Relaxed structures from a DFT study of ZnEt2 adsorbed on bare InP(110)

They can include metastable forms and reference structures, such as a clean host or a free molecule. Learned potentials proposed many of the starting structures, and made any amorphous part.

A slab (C4H10In30P30Zn), relaxed in r2SCAN+rVV10 with the first 24 atoms held:
75
Lattice="12.4857 0 0 0 11.7716 0 0 0 33" pbc="T T F"
P 2.082 1.655 5
P 6.243 1.657 5.001
P 10.404 1.655 5
P 2.081 7.543 5.002
P 6.243 7.545 5.001
P 10.405 7.543 5.002
In 0 0.414 5.651
In 4.163 0.413 5.651
In 8.323 0.413 5.651
In 0 6.3 5.651
In 4.162 6.301 5.651
In 8.323 6.301 5.651
In 2.083 2.927 7.23
In 6.243 2.928 7.231
In 10.403 2.927 7.23
In 2.08 8.813 7.234
In 6.243 8.815 7.232
In 10.406 8.813 7.234
P 0 4.403 7.308
P 4.162 4.407 7.311
P 8.323 4.407 7.311
P 0 10.293 7.313
P 4.161 10.292 7.313
P 8.325 10.292 7.313
P 6.232 7.333 9.337
In 0.008 0.024 9.394
In 4.161 0.03 9.388
In 8.335 0.041 9.385
P 2.086 1.533 9.404
P 6.244 1.526 9.394
P 10.416 1.525 9.397
In 4.131 5.868 9.402
In 8.341 5.873 9.394
In 12.475 5.862 9.406
P 2.064 7.381 9.395
P 10.409 7.381 9.387
In 6.261 8.853 11.364
P 8.328 10.307 11.417
P 4.184 4.42 11.512
P 8.323 4.39 11.482
P 12.455 4.371 11.495
In 2.086 8.841 11.52
In 10.403 8.837 11.512
P 0.001 10.306 11.473
P 4.167 10.31 11.455
In 10.364 2.845 11.625
In 2.083 2.93 11.59
In 6.253 2.88 11.597
In 0.037 6.293 13.108
In 8.454 6.3 13.092
In 4.133 6.353 13.123
In 4.146 0.372 13.219
In 12.431 0.408 13.176
In 8.204 0.076 13.447
P 6.322 7.557 13.621
P 10.296 1.537 13.813
P 2.046 1.632 13.796
P 6.223 1.637 13.795
P 2.079 7.596 13.788
P 10.468 7.583 13.775
Zn 6.401 9.751 14.677
H 3.847 10.224 14.793
H 9.351 10.264 15.051
C 8.315 10.371 15.395
C 4.688 10.31 15.504
H 8.139 9.327 15.729
H 4.727 11.346 15.861
H 8.587 0.549 16.336
H 4.3 8.334 16.349
C 8.201 11.329 16.582
C 4.367 9.373 16.679
H 7.163 11.465 16.894
H 3.414 9.624 17.154
H 5.141 9.426 17.449
H 8.764 10.966 17.447

A slab (C4H10In30P30Zn), relaxed in r2SCAN+rVV10 with the first 24 atoms held:
75
Lattice="12.4857 0 0 0 11.7716 0 0 0 33" pbc="T T F"
P 2.082 1.655 5
P 6.243 1.657 5.001
P 10.404 1.655 5
P 2.081 7.543 5.002
P 6.243 7.545 5.001
P 10.405 7.543 5.002
In 0 0.414 5.651
In 4.163 0.413 5.651
In 8.323 0.413 5.651
In 0 6.3 5.651
In 4.162 6.301 5.651
In 8.323 6.301 5.651
In 2.083 2.927 7.23
In 6.243 2.928 7.231
In 10.403 2.927 7.23
In 2.08 8.813 7.234
In 6.243 8.815 7.232
In 10.406 8.813 7.234
P 0 4.403 7.308
P 4.162 4.407 7.311
P 8.323 4.407 7.311
P 0 10.293 7.313
P 4.161 10.292 7.313
P 8.325 10.292 7.313
P 6.234 7.333 9.336
In 0.011 0.023 9.395
In 4.162 0.029 9.389
In 8.337 0.041 9.385
P 2.088 1.533 9.405
P 6.246 1.525 9.393
P 10.418 1.524 9.396
In 4.133 5.868 9.402
In 8.344 5.873 9.393
In 12.478 5.863 9.406
P 2.067 7.382 9.396
P 10.412 7.381 9.387
In 6.266 8.853 11.363
P 8.332 10.306 11.416
P 4.188 4.42 11.512
P 8.328 4.387 11.479
P 12.459 4.371 11.495
In 2.091 8.841 11.522
In 10.407 8.836 11.512
P 0.005 10.305 11.474
P 4.171 10.31 11.457
In 10.369 2.843 11.624
In 2.087 2.93 11.59
In 6.257 2.878 11.597
In 0.044 6.293 13.109
In 8.463 6.295 13.088
In 4.137 6.352 13.125
In 4.151 0.374 13.222
In 12.436 0.408 13.177
In 8.208 0.069 13.45
P 6.331 7.551 13.616
P 10.299 1.535 13.811
P 2.05 1.635 13.797
P 6.23 1.636 13.794
P 2.086 7.598 13.79
P 10.474 7.581 13.775
Zn 6.412 9.736 14.677
H 3.868 10.225 14.785
H 9.366 10.263 15.051
C 8.328 10.368 15.392
C 4.704 10.313 15.501
H 8.152 9.324 15.721
H 4.75 11.352 15.847
H 8.601 0.541 16.343
H 4.293 8.349 16.362
C 8.21 11.322 16.583
C 4.369 9.391 16.683
H 7.171 11.459 16.889
H 3.417 9.655 17.152
H 8.767 10.953 17.449
H 5.14 9.442 17.456

A slab (C4H10In30P30Zn), relaxed in r2SCAN+rVV10 with the first 24 atoms held:
75
Lattice="12.4857 0 0 0 11.7716 0 0 0 33" pbc="T T F"
P 2.082 1.655 5
P 6.243 1.657 5.001
P 10.404 1.655 5
P 2.081 7.543 5.002
P 6.243 7.545 5.001
P 10.405 7.543 5.002
In 0 0.414 5.651
In 4.163 0.413 5.651
In 8.323 0.413 5.651
In 0 6.3 5.651
In 4.162 6.301 5.651
In 8.323 6.301 5.651
In 2.083 2.927 7.23
In 6.243 2.928 7.231
In 10.403 2.927 7.23
In 2.08 8.813 7.234
In 6.243 8.815 7.232
In 10.406 8.813 7.234
P 0 4.403 7.308
P 4.162 4.407 7.311
P 8.323 4.407 7.311
P 0 10.293 7.313
P 4.161 10.292 7.313
P 8.325 10.292 7.313
P 2.088 7.332 9.34
In 4.166 0.035 9.381
In 8.319 0.025 9.393
In 12.475 0.041 9.383
P 2.08 1.527 9.394
P 6.24 1.535 9.405
P 10.396 1.529 9.399
In 4.192 5.869 9.402
In 8.332 5.863 9.41
In 12.467 5.868 9.394
P 6.258 7.381 9.392
P 10.4 7.379 9.388
In 2.066 8.85 11.371
P 4.158 10.304 11.436
P 12.481 10.303 11.414
P 0.005 4.4 11.493
P 4.145 4.425 11.516
P 8.349 4.366 11.497
In 6.241 8.837 11.52
In 10.405 8.834 11.513
P 8.323 10.305 11.47
In 2.076 2.89 11.59
In 6.234 2.921 11.6
In 10.445 2.856 11.625
In 8.296 6.291 13.107
In 12.387 6.324 13.098
In 4.188 6.363 13.126
In 4.155 0.337 13.22
In 8.365 0.404 13.175
In 0.115 0.112 13.406
P 2.022 7.595 13.643
P 10.5 1.539 13.811
P 2.1 1.644 13.792
P 6.255 1.611 13.801
P 6.254 7.593 13.784
P 10.35 7.581 13.774
Zn 1.972 9.857 14.736
H 4.591 10.309 14.756
H 11.545 10.234 14.947
C 0.053 10.351 15.399
C 3.777 10.221 15.499
H 0.187 9.321 15.782
H 4.013 9.232 15.918
H 3.604 0.511 16.239
H 12.222 0.572 16.25
C 0.03 11.341 16.568
C 3.914 11.292 16.582
H 4.945 11.379 16.94
H 1.012 11.438 17.033
H 11.809 11.028 17.341
H 3.292 11.051 17.447

A slab (C4H10In30P30Zn), relaxed in r2SCAN+rVV10 with the first 24 atoms held:
75
Lattice="12.4857 0 0 0 11.7716 0 0 0 33" pbc="T T F"
P 2.082 1.655 5
P 6.243 1.657 5.001
P 10.404 1.655 5
P 2.081 7.543 5.002
P 6.243 7.545 5.001
P 10.405 7.543 5.002
In 0 0.414 5.651
In 4.163 0.413 5.651
In 8.323 0.413 5.651
In 0 6.3 5.651
In 4.162 6.301 5.651
In 8.323 6.301 5.651
In 2.083 2.927 7.23
In 6.243 2.928 7.231
In 10.403 2.927 7.23
In 2.08 8.813 7.234
In 6.243 8.815 7.232
In 10.406 8.813 7.234
P 0 4.403 7.308
P 4.162 4.407 7.311
P 8.323 4.407 7.311
P 0 10.293 7.313
P 4.161 10.292 7.313
P 8.325 10.292 7.313
In 0 0.021 9.387
In 4.166 0.008 9.394
In 8.32 0.008 9.395
P 2.088 1.505 9.386
P 6.243 1.512 9.393
P 10.397 1.506 9.385
In 0 5.893 9.381
In 4.162 5.894 9.393
In 8.322 5.895 9.392
P 2.08 7.391 9.39
P 6.242 7.396 9.395
P 10.405 7.391 9.391
P -0.001 4.35 11.421
In 6.24 2.935 11.55
P 4.15 4.404 11.472
P 8.331 4.403 11.469
In 2.062 8.836 11.526
In 6.243 8.823 11.547
In 10.423 8.837 11.525
P 0 10.324 11.455
P 4.158 10.297 11.481
P 8.327 10.298 11.482
In 2.085 2.887 11.564
In 10.397 2.889 11.562
In 4.155 0.424 13.145
In 8.328 0.427 13.146
In 0.003 6.195 13.094
In 4.168 6.295 13.133
In 8.309 6.291 13.132
In 12.481 0.308 13.292
P 2.049 7.522 13.732
P 10.433 7.513 13.726
P 2.078 1.657 13.801
P 6.241 1.665 13.781
P 10.404 1.664 13.8
P 6.241 7.552 13.789
H 0.892 10.344 14.745
H 11.557 10.316 14.654
C 12.439 10.22 15.305
H 0.889 5.141 15.386
H 11.585 5.113 15.373
Zn 12.435 8.262 15.674
C 12.473 5.261 16.003
H 12.369 0.407 16.336
C 12.361 11.104 16.551
H 12.481 4.406 16.687
C 12.449 6.606 16.724
H 11.445 10.901 17.11
H 0.714 10.906 17.22
H 0.832 6.675 17.388
H 11.566 6.653 17.37

The free adsorbate (C4H10Zn), relaxed in r2SCAN+rVV10:
15
C4H10Zn
Zn 0.028 -0.047 -0.635
C -2.533 -0.871 0.507
C -1.897 -0.169 -0.7
H -3.623 -0.918 0.425
H -2.176 -1.897 0.615
H -2.305 -0.355 1.443
H -2.303 0.843 -0.8
H -2.177 -0.689 -1.623
C 2.484 0.952 0.594
C 1.952 0.076 -0.547
H 2.171 0.58 1.572
H 3.577 0.993 0.602
H 2.126 1.982 0.517
H 2.316 0.455 -1.509
H 2.359 -0.937 -0.46
